Relaxed surfaces of SrPtSb (P-6m2)

Miller indices refer to the conventional cell with roughly a = 4.5 Å, c = 4.5 Å. A slab's termination, or an adsorbate's site, needn't be the most stable one. Unless it was free, the lattice is the bulk crystal's, which may come from another functional.

A (0001) slab with Sr beyond the crystal's formula (3 Pt, 3 Sb and 4 Sr atoms), relaxed in r2SCAN:
10
Lattice="4.5255 0 0 -2.2627 3.9192 0 0 0 29.1062" pbc="T T F"
Sr 0 0 8.02
Pt 0 2.613 9.799
Sb 2.263 1.306 10.018
Sr 0 0 12.283
Sb 2.263 1.306 14.553
Pt 0 2.613 14.553
Sr 0 0 16.823
Sb 2.263 1.306 19.088
Pt 0 2.613 19.308
Sr 0 0 21.087

A (0001) slab (6 Pt, 6 Sb and 6 Sr atoms), relaxed in r2SCAN:
18
Lattice="4.5255 0 0 0 7.8383 0 0 0 29.1062" pbc="T T F"
Sr 0 0.138 8.211
Sb 0 5.125 9.684
Pt 2.263 6.553 9.882
Pt 0 2.588 10.148
Sb 2.263 1.333 10.21
Sr 2.263 4.002 12.216
Sr 0 7.743 12.321
Sb 2.263 1.308 14.553
Pt 0 2.574 14.553
Sb 0 5.18 14.553
Pt 2.263 6.523 14.553
Sr 0 7.743 16.785
Sr 2.263 4.002 16.891
Sb 2.263 1.333 18.896
Pt 0 2.588 18.958
Pt 2.263 6.553 19.224
Sb 0 5.125 19.422
Sr 0 0.138 20.895

A (0001) slab with PtSb3 beyond the crystal's formula (3 Pt, 5 Sb and 2 Sr atoms), relaxed in r2SCAN:
10
Lattice="4.5255 0 0 -2.2627 3.9192 0 0 0 29.1062" pbc="T T F"
Sb 0 0 8.173
Pt 0 2.613 9.313
Sb 2.263 1.306 10.184
Sr 0 0 12.333
Sb 2.263 1.306 14.553
Pt 0 2.613 14.553
Sr 0 0 16.774
Sb 2.263 1.306 18.922
Pt 0 2.613 19.793
Sb 0 0 20.933

A (0001) slab with PtSb beyond the crystal's formula (3 Pt, 3 Sb and 2 Sr atoms), relaxed in r2SCAN:
8
Lattice="4.5255 0 0 -2.2627 3.9192 0 0 0 24.5375" pbc="T T F"
Sb 2.263 1.306 7.614
Pt 0 2.613 7.858
Sr 0 0 9.945
Sb 2.263 1.306 12.269
Pt 0 2.613 12.269
Sr 0 0 14.592
Pt 0 2.613 16.679
Sb 2.263 1.306 16.923
